Relaxed crystal structures

Ga13SbAs7P7 (R3), relaxed in HSE06:
{"group": "R3", "cell": {"a": 10.447, "c": 19.772}, "sites": [["Sb", "3a", 0, 0, 0.0055], ["Ga", "9b", 0.2847, 0.8536, -0.0003], ["Ga", "9b", 0.7153, 0.1458, 0.0031], ["Ga", "3a", 0, 0, 0.4946], ["Ga", "9b", 0.2836, 0.8583, 0.4919], ["Ga", "9b", 0.7156, 0.1406, 0.5004], ["As", "3a", 0, 0, 0.6224], ["As", "9b", 0.2515, 0.0502, 0.9496], ["As", "9b", 0.7164, 0.1386, 0.625], ["P", "3a", 0, 0, 0.1543], ["P", "9b", 0.2829, 0.8548, 0.1208], ["P", "9b", 0.717, 0.1437, 0.1235]]}

Ga23Ge2As12P11 (P3m1), relaxed in HSE06:
{"group": "P3m1", "cell": {"a": 7.903, "c": 19.344}, "sites": [["Ge", "1a", 0, 0, 0.0004], ["Ga", "3d", 0.4973, 0.5027, 0.0031], ["P", "1a", 0, 0, 0.121], ["P", "3d", 0.5003, 0.4997, 0.1241], ["Ga", "1c", "2/3", "1/3", 0.1649], ["Ga", "3d", 0.1671, 0.8329, 0.1634], ["As", "1c", "2/3", "1/3", 0.2909], ["As", "3d", 0.1658, 0.8342, 0.2887], ["Ga", "1b", "1/3", "2/3", 0.333], ["Ga", "3d", 0.8338, 0.1662, 0.3351], ["Ge", "1b", "1/3", "2/3", 0.4571], ["P", "3d", 0.8324, 0.1676, 0.4572], ["Ga", "1a", 0, 0, 0.4938], ["Ga", "3d", 0.5, 0.5, 0.4941], ["As", "1a", 0, 0, 0.6221], ["As", "3d", 0.5021, 0.4979, 0.6232], ["Ga", "1c", "2/3", "1/3", 0.6693], ["Ga", "3d", 0.1673, 0.8327, 0.6645], ["P", "1c", "2/3", "1/3", 0.7931], ["P", "3d", 0.1668, 0.8332, 0.7887], ["Ga", "1b", "1/3", "2/3", 0.827], ["Ga", "3d", 0.835, 0.165, 0.8268], ["As", "1b", "1/3", "2/3", 0.9551], ["As", "3d", 0.8327, 0.1673, 0.9559]]}

Ga23Ge2As12P11 (P3m1), no spin, relaxed in HSE06:
{"group": "P3m1", "cell": {"a": 7.901, "c": 19.341}, "sites": [["Ge", "1a", 0, 0, 0.003], ["Ga", "3d", 0.4981, 0.5019, 0.001], ["P", "1a", 0, 0, 0.1242], ["P", "3d", 0.5001, 0.4999, 0.1231], ["Ga", "1c", "2/3", "1/3", 0.1629], ["Ga", "3d", 0.1683, 0.8317, 0.1629], ["As", "1c", "2/3", "1/3", 0.2895], ["As", "3d", 0.1662, 0.8338, 0.2893], ["Ga", "1b", "1/3", "2/3", 0.3328], ["Ga", "3d", 0.8332, 0.1668, 0.3341], ["P", "1b", "1/3", "2/3", 0.4544], ["P", "3d", 0.8334, 0.1666, 0.4559], ["Ga", "1a", 0, 0, 0.4955], ["Ga", "3d", 0.4992, 0.5008, 0.4949], ["As", "1a", 0, 0, 0.6224], ["As", "3d", 0.5002, 0.4998, 0.6212], ["Ga", "1c", "2/3", "1/3", 0.6666], ["Ga", "3d", 0.1673, 0.8327, 0.6658], ["Ge", "1c", "2/3", "1/3", 0.7919], ["P", "3d", 0.166, 0.834, 0.7889], ["Ga", "1b", "1/3", "2/3", 0.8255], ["Ga", "3d", 0.8348, 0.1652, 0.8252], ["As", "1b", "1/3", "2/3", 0.9543], ["As", "3d", 0.8347, 0.1653, 0.9557]]}

Ga23Si2As12P11 (P3m1), relaxed in HSE06:
{"group": "P3m1", "cell": {"a": 7.887, "c": 19.3}, "sites": [["Si", "1a", 0, 0, 0.001], ["Ga", "3d", 0.4973, 0.5027, 0.0031], ["P", "1a", 0, 0, 0.1181], ["P", "3d", 0.5004, 0.4996, 0.1241], ["Ga", "1c", "2/3", "1/3", 0.1651], ["Ga", "3d", 0.1669, 0.8331, 0.1629], ["As", "1c", "2/3", "1/3", 0.2911], ["As", "3d", 0.1657, 0.8343, 0.2885], ["Ga", "1b", "1/3", "2/3", 0.3335], ["Ga", "3d", 0.834, 0.166, 0.3351], ["Si", "1b", "1/3", "2/3", 0.4565], ["P", "3d", 0.8324, 0.1676, 0.4573], ["Ga", "1a", 0, 0, 0.4937], ["Ga", "3d", 0.4984, 0.5016, 0.4937], ["As", "1a", 0, 0, 0.6221], ["As", "3d", 0.502, 0.498, 0.6231], ["Ga", "1c", "2/3", "1/3", 0.6696], ["Ga", "3d", 0.1673, 0.8327, 0.6646], ["P", "1c", "2/3", "1/3", 0.7942], ["P", "3d", 0.1668, 0.8332, 0.7889], ["Ga", "1b", "1/3", "2/3", 0.827], ["Ga", "3d", 0.8354, 0.1646, 0.8277], ["As", "1b", "1/3", "2/3", 0.9551], ["As", "3d", 0.8363, 0.1637, 0.9573]]}

Ga23Sn2As11P12 (P3m1), relaxed in HSE06:
{"group": "P3m1", "cell": {"a": 7.943, "c": 19.448}, "sites": [["Sn", "1a", 0, 0, 0.0012], ["Ga", "3d", 0.4956, 0.5044, 0.002], ["P", "1a", 0, 0, 0.13], ["P", "3d", 0.499, 0.501, 0.1221], ["Ga", "1c", "2/3", "1/3", 0.1599], ["Ga", "3d", 0.1697, 0.8303, 0.1662], ["Sn", "1c", "2/3", "1/3", 0.2902], ["As", "3d", 0.1657, 0.8343, 0.2923], ["Ga", "1b", "1/3", "2/3", 0.3338], ["Ga", "3d", 0.8357, 0.1643, 0.3361], ["P", "1b", "1/3", "2/3", 0.4565], ["P", "3d", 0.8357, 0.1643, 0.4586], ["Ga", "1a", 0, 0, 0.4989], ["Ga", "3d", 0.5004, 0.4996, 0.4942], ["As", "1a", 0, 0, 0.6252], ["As", "3d", 0.4997, 0.5003, 0.6222], ["Ga", "1c", "2/3", "1/3", 0.6645], ["Ga", "3d", 0.1671, 0.8329, 0.6658], ["P", "1c", "2/3", "1/3", 0.7875], ["P", "3d", 0.167, 0.833, 0.7886], ["Ga", "1b", "1/3", "2/3", 0.8264], ["Ga", "3d", 0.8333, 0.1667, 0.8253], ["As", "1b", "1/3", "2/3", 0.9524], ["As", "3d", 0.8251, 0.1749, 0.9532]]}

Ga23Ge2As11P12 (P3m1), no spin, relaxed in HSE06:
{"group": "P3m1", "cell": {"a": 7.89, "c": 19.315}, "sites": [["Ge", "1a", 0, 0, 0.0019], ["Ga", "3d", 0.4965, 0.5035, 0.0035], ["P", "1a", 0, 0, 0.1233], ["P", "3d", 0.5004, 0.4996, 0.1238], ["Ga", "1c", "2/3", "1/3", 0.1669], ["Ga", "3d", 0.169, 0.831, 0.1645], ["Ge", "1c", "2/3", "1/3", 0.2909], ["As", "3d", 0.1645, 0.8355, 0.2908], ["Ga", "1b", "1/3", "2/3", 0.3312], ["Ga", "3d", 0.8294, 0.1706, 0.3328], ["P", "1b", "1/3", "2/3", 0.4552], ["P", "3d", 0.8345, 0.1655, 0.4563], ["Ga", "1a", 0, 0, 0.4953], ["Ga", "3d", 0.5005, 0.4995, 0.4936], ["As", "1a", 0, 0, 0.623], ["As", "3d", 0.5001, 0.4999, 0.6222], ["Ga", "1c", "2/3", "1/3", 0.6665], ["Ga", "3d", 0.1667, 0.8333, 0.6657], ["P", "1c", "2/3", "1/3", 0.7911], ["P", "3d", 0.1669, 0.8331, 0.789], ["Ga", "1b", "1/3", "2/3", 0.8274], ["Ga", "3d", 0.8347, 0.1653, 0.8275], ["As", "1b", "1/3", "2/3", 0.9543], ["As", "3d", 0.8325, 0.1675, 0.9564]]}

Ga23Si2As12P11 (Cm), relaxed in HSE06:
{"group": "Cm", "cell": {"a": 13.65, "b": 7.884, "c": 19.293, "beta": 89.99}, "sites": [["Ga", "2a", 0, 0, 0], ["Ga", "2a", 0.5001, 0, -0.0006], ["Ga", "4b", 0.2498, 0.2501, 0], ["P", "2a", -0.0001, 0, 0.1224], ["P", "2a", 0.5003, 0, 0.1215], ["P", "4b", 0.2497, 0.2505, 0.1228], ["Ga", "2a", 0.6658, 0, 0.1631], ["Ga", "2a", 0.1666, 0, 0.1616], ["Ga", "4b", 0.417, 0.2488, 0.1609], ["As", "2a", 0.6665, 0, 0.2913], ["As", "2a", 0.167, 0, 0.2891], ["As", "4b", 0.4162, 0.2496, 0.2875], ["Ga", "2a", 0.334, 0, 0.3332], ["Ga", "2a", 0.8354, 0, 0.3334], ["Ga", "4b", 0.0817, 0.2477, 0.3334], ["P", "2a", 0.332, 0, 0.4561], ["Si", "2a", 0.8356, 0, 0.4567], ["P", "4b", 0.082, 0.2418, 0.458], ["Si", "2a", 0.9994, 0, 0.4953], ["Ga", "2a", 0.4968, 0, 0.4959], ["Ga", "4b", 0.2522, 0.2495, 0.4956], ["As", "2a", 0.0016, 0, 0.6197], ["As", "2a", 0.5007, 0, 0.6227], ["As", "4b", 0.2488, 0.2484, 0.6229], ["Ga", "2a", 0.6676, 0, 0.6671], ["Ga", "2a", 0.1677, 0, 0.6681], ["Ga", "4b", 0.4157, 0.2494, 0.6654], ["P", "2a", 0.6665, 0, 0.7895], ["P", "2a", 0.1658, 0, 0.79], ["P", "4b", 0.4171, 0.2511, 0.7883], ["Ga", "2a", 0.3335, 0, 0.8275], ["Ga", "2a", 0.8333, 0, 0.8284], ["Ga", "4b", 0.0832, 0.2504, 0.8287], ["As", "2a", 0.3332, 0, 0.9551], ["As", "2a", 0.8333, 0, 0.9556], ["As", "4b", 0.0832, 0.2499, 0.9556]]}
